Relaxed structures from a DFT study of CH3Cl adsorbed on N-terminated ε-TaN(10-11)

They can include metastable forms and reference structures, such as a clean host or a free molecule. Learned potentials proposed many of the starting structures, and made any amorphous part.

A slab (CClH3N48Ta48), relaxed in rev-vdW-DF2 with the first 56 atoms held:
101
Lattice="10.7408 0 0 0 10.4199 0 0 0 25" pbc="T T F"
N 3.712 1.023 6
N 9.083 3.628 6
N 3.712 6.233 6
N 9.083 8.838 6
Ta 5.541 0 6.553
Ta 0.17 2.605 6.553
Ta 5.541 5.21 6.553
Ta 0.17 7.815 6.553
Ta 2.224 0 6.961
N 7.594 0.559 6.961
Ta 7.594 2.605 6.961
N 2.224 3.164 6.961
Ta 2.224 5.21 6.961
N 7.594 5.769 6.961
Ta 7.594 7.815 6.961
N 2.224 8.374 6.961
Ta 9.648 0 7.369
Ta 4.277 2.605 7.369
Ta 9.648 5.21 7.369
Ta 4.277 7.815 7.369
N 0.735 1.023 7.922
N 6.106 3.628 7.922
N 0.735 6.233 7.922
N 6.106 8.838 7.922
N 5.292 1.023 8.447
N 10.662 3.628 8.447
N 5.292 6.233 8.447
N 10.662 8.838 8.447
Ta 7.12 0 9
Ta 1.75 2.605 9
Ta 7.12 5.21 9
Ta 1.75 7.815 9
Ta 3.803 0 9.408
N 9.174 0.559 9.408
Ta 9.174 2.605 9.408
N 3.803 3.164 9.408
Ta 3.803 5.21 9.408
N 9.174 5.769 9.408
Ta 9.174 7.815 9.408
N 3.803 8.374 9.408
Ta 0.486 0 9.816
Ta 5.857 2.605 9.816
Ta 0.486 5.21 9.816
Ta 5.857 7.815 9.816
N 2.315 1.023 10.369
N 7.685 3.628 10.369
N 2.315 6.233 10.369
N 7.685 8.838 10.369
N 6.872 1.023 10.894
N 1.501 3.628 10.894
N 6.872 6.233 10.894
N 1.501 8.838 10.894
Ta 8.7 0 11.447
Ta 3.33 2.605 11.447
Ta 8.7 5.21 11.447
Ta 3.33 7.815 11.447
Ta 0.016 7.804 11.845
Ta 5.389 10.406 11.849
N 0.008 0.548 11.854
Ta 0.024 2.589 11.855
N 5.375 3.158 11.855
Ta 5.384 5.2 11.855
N 0.016 5.764 11.862
N 5.384 8.368 11.854
Ta 7.434 2.602 12.267
Ta 2.075 5.213 12.272
Ta 7.438 7.813 12.264
Ta 2.063 10.414 12.266
N 3.9 1.019 12.792
N 9.276 3.627 12.797
N 3.903 6.245 12.79
N 9.272 8.837 12.793
N 8.412 1.001 13.339
N 8.414 6.207 13.333
N 3.043 8.816 13.331
N 3.041 3.594 13.367
Ta 10.344 0.018 13.935
Ta 4.981 2.623 13.929
Ta 10.356 5.244 13.934
Ta 4.984 7.828 13.927
N 1.632 0.573 14.324
Ta 1.47 2.579 14.263
N 7.009 3.192 14.325
Ta 6.868 5.202 14.267
N 1.624 5.832 14.298
Ta 1.486 7.827 14.264
N 7.004 8.408 14.316
Ta 6.858 10.417 14.268
Ta 3.733 0.021 14.588
Ta 9.103 2.635 14.588
Ta 3.743 5.216 14.636
Ta 9.098 7.842 14.593
N 5.39 6.196 15.146
N 5.367 0.985 15.161
N 10.738 3.594 15.163
N 10.734 8.8 15.163
Cl 3.049 4.182 16.828
H 0.847 5.108 17.077
C 1.756 5.242 17.673
H 2.137 6.267 17.653
H 1.665 4.844 18.688

A slab (CClH3N48Ta48), relaxed in rev-vdW-DF2 with the first 56 atoms held:
101
Lattice="10.7408 0 0 0 10.4199 0 0 0 25" pbc="T T F"
N 3.712 1.023 6
N 9.083 3.628 6
N 3.712 6.233 6
N 9.083 8.838 6
Ta 5.541 0 6.553
Ta 0.17 2.605 6.553
Ta 5.541 5.21 6.553
Ta 0.17 7.815 6.553
Ta 2.224 0 6.961
N 7.594 0.559 6.961
Ta 7.594 2.605 6.961
N 2.224 3.164 6.961
Ta 2.224 5.21 6.961
N 7.594 5.769 6.961
Ta 7.594 7.815 6.961
N 2.224 8.374 6.961
Ta 9.648 0 7.369
Ta 4.277 2.605 7.369
Ta 9.648 5.21 7.369
Ta 4.277 7.815 7.369
N 0.735 1.023 7.922
N 6.106 3.628 7.922
N 0.735 6.233 7.922
N 6.106 8.838 7.922
N 5.292 1.023 8.447
N 10.662 3.628 8.447
N 5.292 6.233 8.447
N 10.662 8.838 8.447
Ta 7.12 0 9
Ta 1.75 2.605 9
Ta 7.12 5.21 9
Ta 1.75 7.815 9
Ta 3.803 0 9.408
N 9.174 0.559 9.408
Ta 9.174 2.605 9.408
N 3.803 3.164 9.408
Ta 3.803 5.21 9.408
N 9.174 5.769 9.408
Ta 9.174 7.815 9.408
N 3.803 8.374 9.408
Ta 0.486 0 9.816
Ta 5.857 2.605 9.816
Ta 0.486 5.21 9.816
Ta 5.857 7.815 9.816
N 2.315 1.023 10.369
N 7.685 3.628 10.369
N 2.315 6.233 10.369
N 7.685 8.838 10.369
N 6.872 1.023 10.894
N 1.501 3.628 10.894
N 6.872 6.233 10.894
N 1.501 8.838 10.894
Ta 8.7 0 11.447
Ta 3.33 2.605 11.447
Ta 8.7 5.21 11.447
Ta 3.33 7.815 11.447
Ta 0.016 7.804 11.845
Ta 5.39 10.406 11.849
N 0.008 0.548 11.854
Ta 0.024 2.589 11.855
N 5.375 3.158 11.855
Ta 5.384 5.2 11.856
N 0.016 5.763 11.862
N 5.384 8.368 11.854
Ta 7.434 2.602 12.267
Ta 2.075 5.213 12.272
Ta 7.438 7.813 12.264
Ta 2.063 10.414 12.266
N 3.9 1.019 12.792
N 9.276 3.627 12.796
N 3.903 6.245 12.79
N 9.272 8.837 12.793
N 8.412 1.001 13.338
N 8.414 6.207 13.333
N 3.044 8.816 13.331
N 3.041 3.593 13.366
Ta 10.344 0.018 13.935
Ta 4.981 2.622 13.929
Ta 10.356 5.243 13.934
Ta 4.984 7.828 13.927
N 1.632 0.573 14.325
Ta 1.471 2.579 14.263
N 7.01 3.192 14.325
Ta 6.868 5.202 14.267
N 1.624 5.831 14.298
Ta 1.486 7.827 14.264
N 7.004 8.408 14.316
Ta 6.858 10.417 14.268
Ta 3.733 0.021 14.588
Ta 9.103 2.634 14.588
Ta 3.743 5.216 14.636
Ta 9.098 7.842 14.593
N 5.39 6.195 15.146
N 5.367 0.985 15.161
N 10.738 3.593 15.163
N 10.735 8.8 15.163
Cl 3.05 4.173 16.823
H 0.841 5.077 17.085
H 2.123 6.254 17.639
C 1.754 5.225 17.672
H 1.676 4.833 18.69

A slab (CClH3N48Ta48), relaxed in rev-vdW-DF2 with the first 56 atoms held:
101
Lattice="10.7408 0 0 0 10.4199 0 0 0 25" pbc="T T F"
N 3.712 1.023 6
N 9.083 3.628 6
N 3.712 6.233 6
N 9.083 8.838 6
Ta 5.541 0 6.553
Ta 0.17 2.605 6.553
Ta 5.541 5.21 6.553
Ta 0.17 7.815 6.553
Ta 2.224 0 6.961
N 7.594 0.559 6.961
Ta 7.594 2.605 6.961
N 2.224 3.164 6.961
Ta 2.224 5.21 6.961
N 7.594 5.769 6.961
Ta 7.594 7.815 6.961
N 2.224 8.374 6.961
Ta 9.648 0 7.369
Ta 4.277 2.605 7.369
Ta 9.648 5.21 7.369
Ta 4.277 7.815 7.369
N 0.735 1.023 7.922
N 6.106 3.628 7.922
N 0.735 6.233 7.922
N 6.106 8.838 7.922
N 5.292 1.023 8.447
N 10.662 3.628 8.447
N 5.292 6.233 8.447
N 10.662 8.838 8.447
Ta 7.12 0 9
Ta 1.75 2.605 9
Ta 7.12 5.21 9
Ta 1.75 7.815 9
Ta 3.803 0 9.408
N 9.174 0.559 9.408
Ta 9.174 2.605 9.408
N 3.803 3.164 9.408
Ta 3.803 5.21 9.408
N 9.174 5.769 9.408
Ta 9.174 7.815 9.408
N 3.803 8.374 9.408
Ta 0.486 0 9.816
Ta 5.857 2.605 9.816
Ta 0.486 5.21 9.816
Ta 5.857 7.815 9.816
N 2.315 1.023 10.369
N 7.685 3.628 10.369
N 2.315 6.233 10.369
N 7.685 8.838 10.369
N 6.872 1.023 10.894
N 1.501 3.628 10.894
N 6.872 6.233 10.894
N 1.501 8.838 10.894
Ta 8.7 0 11.447
Ta 3.33 2.605 11.447
Ta 8.7 5.21 11.447
Ta 3.33 7.815 11.447
Ta 5.388 5.197 11.849
N 0.006 0.552 11.855
Ta 0.016 2.594 11.851
N 5.384 3.158 11.86
N 0.012 5.763 11.856
Ta 0.018 7.802 11.85
N 5.379 8.364 11.855
Ta 5.392 10.404 11.853
Ta 7.444 2.607 12.272
Ta 2.067 5.208 12.265
Ta 7.435 7.809 12.265
Ta 2.065 10.417 12.267
N 3.905 1.021 12.796
N 9.276 3.635 12.792
N 3.902 6.232 12.793
N 9.271 8.836 12.793
N 3.044 3.604 13.336
N 8.412 6.21 13.335
N 3.039 8.815 13.338
N 8.411 0.999 13.358
Ta 10.348 0.023 13.93
Ta 4.986 2.632 13.935
Ta 10.355 5.227 13.931
Ta 4.974 7.834 13.934
N 1.635 0.588 14.326
Ta 1.493 2.597 14.262
N 6.996 3.216 14.307
Ta 6.857 5.219 14.268
N 1.635 5.806 14.319
Ta 1.488 7.815 14.272
N 7.003 8.389 14.323
Ta 6.851 10.398 14.257
Ta 3.735 0.027 14.591
Ta 9.095 2.628 14.632
Ta 3.73 5.24 14.594
Ta 9.101 7.844 14.591
N 5.378 0.981 15.154
N 0.022 3.592 15.15
N 5.366 6.197 15.162
N 10.739 8.806 15.167
Cl 8.408 2.24 17.11
H 10.129 0.633 17.429
H 10.7 2.328 17.71
C 9.912 1.595 17.905
H 9.681 1.501 18.971

A slab (CClH3N48Ta48), relaxed in rev-vdW-DF2 with the first 56 atoms held:
101
Lattice="10.7408 0 0 0 10.4199 0 0 0 25" pbc="T T F"
N 3.712 1.023 6
N 9.083 3.628 6
N 3.712 6.233 6
N 9.083 8.838 6
Ta 5.541 0 6.553
Ta 0.17 2.605 6.553
Ta 5.541 5.21 6.553
Ta 0.17 7.815 6.553
Ta 2.224 0 6.961
N 7.594 0.559 6.961
Ta 7.594 2.605 6.961
N 2.224 3.164 6.961
Ta 2.224 5.21 6.961
N 7.594 5.769 6.961
Ta 7.594 7.815 6.961
N 2.224 8.374 6.961
Ta 9.648 0 7.369
Ta 4.277 2.605 7.369
Ta 9.648 5.21 7.369
Ta 4.277 7.815 7.369
N 0.735 1.023 7.922
N 6.106 3.628 7.922
N 0.735 6.233 7.922
N 6.106 8.838 7.922
N 5.292 1.023 8.447
N 10.662 3.628 8.447
N 5.292 6.233 8.447
N 10.662 8.838 8.447
Ta 7.12 0 9
Ta 1.75 2.605 9
Ta 7.12 5.21 9
Ta 1.75 7.815 9
Ta 3.803 0 9.408
N 9.174 0.559 9.408
Ta 9.174 2.605 9.408
N 3.803 3.164 9.408
Ta 3.803 5.21 9.408
N 9.174 5.769 9.408
Ta 9.174 7.815 9.408
N 3.803 8.374 9.408
Ta 0.486 0 9.816
Ta 5.857 2.605 9.816
Ta 0.486 5.21 9.816
Ta 5.857 7.815 9.816
N 2.315 1.023 10.369
N 7.685 3.628 10.369
N 2.315 6.233 10.369
N 7.685 8.838 10.369
N 6.872 1.023 10.894
N 1.501 3.628 10.894
N 6.872 6.233 10.894
N 1.501 8.838 10.894
Ta 8.7 0 11.447
Ta 3.33 2.605 11.447
Ta 8.7 5.21 11.447
Ta 3.33 7.815 11.447
Ta 0.016 2.594 11.845
Ta 5.389 5.196 11.849
N 0.016 0.554 11.862
N 5.384 3.158 11.854
N 0.008 5.758 11.854
Ta 0.024 7.799 11.855
N 5.375 8.367 11.855
Ta 5.384 10.41 11.856
Ta 2.075 0.003 12.273
Ta 7.438 2.603 12.264
Ta 2.063 5.204 12.266
Ta 7.434 7.812 12.267
N 3.903 1.035 12.79
N 9.272 3.627 12.793
N 3.9 6.229 12.792
N 9.276 8.837 12.796
N 8.414 0.998 13.333
N 3.044 3.606 13.331
N 8.412 6.211 13.339
N 3.041 8.803 13.367
Ta 10.356 0.034 13.934
Ta 4.984 2.618 13.927
Ta 10.344 5.228 13.935
Ta 4.981 7.832 13.928
N 1.624 0.622 14.299
Ta 1.485 2.618 14.264
N 7.004 3.198 14.316
Ta 6.858 5.207 14.268
N 1.632 5.783 14.325
Ta 1.47 7.789 14.263
N 7.01 8.402 14.325
Ta 6.868 10.412 14.267
Ta 3.743 0.006 14.636
Ta 9.098 2.633 14.593
Ta 3.733 5.231 14.588
Ta 9.103 7.845 14.588
N 5.39 0.985 15.146
N 10.734 3.59 15.164
N 5.367 6.195 15.161
N 10.738 8.803 15.164
Cl 3.045 9.379 16.82
H 0.837 10.288 17.08
C 1.747 0.009 17.672
H 2.121 1.037 17.65
H 1.666 10.03 18.687
